Tetragonal CdGdPtGe2 from first principles

This crystal was derived from MgLaPtGe2 (I-4m2; itself a constructed crystal) by replacing La by Gd, then replacing Mg by Cd.

Method
PBEsol: plane-wave DFT (our DFT code), gave the structure
HSE06: hybrid DFT (our DFT code), relaxed for itself
AM05+U: plane-wave DFT (VASP; U = 6 eV on Gd f), at the PBEsol geometry

Computing times, on virtual CPUs of a shared AMD EPYC server
Method | k-points | One run
PBEsol (our DFT code) | 9×9×9 | 74 s on 1 CPU
AM05+U (VASP) | 9×9×9 | not given
r2SCAN (our DFT code) | 9×9×9 | 1.7 min on 1 CPU
HSE06 (our DFT code) | 7×7×7 | 3.1 min on 8 CPUs
One run is the wall time to compute the 5-atom cell from scratch, at fixed geometry with those k-points, plus any analysis of its bands, orbitals and charges, which differs between methods.

PBEsol: Without U the 4f levels lie too near the Fermi level. HSE06: An open 4f shell can settle in one of several states, which need not be the lowest. AM05+U: An open 4f shell can settle in one of several states. HSE06 tends to make a metal's bands too wide and its moments too large, so a GGA is often nearer to measurement. Bulk CdGdPtGe2 was computed with parallel spins. At its relaxed geometry under PBEsol, the lower of two antiparallel starts ends within 15 meV per magnetic atom, so the true order is left open.

Structure
data_CdGdPtGe2
_symmetry_space_group_name_H-M 'I-4m2'
_symmetry_Int_Tables_number 119
_cell_length_a 4.179
_cell_length_b 4.179
_cell_length_c 10.971
_cell_angle_alpha 90
_cell_angle_beta 90
_cell_angle_gamma 90
loop_
_atom_site_label
_atom_site_fract_x
_atom_site_fract_y
_atom_site_fract_z
Cd1 0.5 0 0.25
Ge1 0 0 0.3905
Gd1 0 0 0
Pt1 0 0.5 0.25

Properties
Property | Method and value
Formation energy (eV/atom) | PBEsol gives −0.608, HSE06 gives −0.639
Spin moment per atom (μB) | PBEsol gives 1.39, HSE06 gives 1.42, AM05+U gives 1.41
Volume per atom (Å³) | PBEsol gives 19.16, HSE06 gives 19.58
Bulk modulus (GPa) | PBEsol gives 107

It has no band gap in PBEsol. It has none in HSE06 either.

Stability
At 0 K, PBEsol finds no imaginary vibration at the zone centre, though the machine-learned potential SevenNet-l3i5 finds a vibration that is very soft or unstable.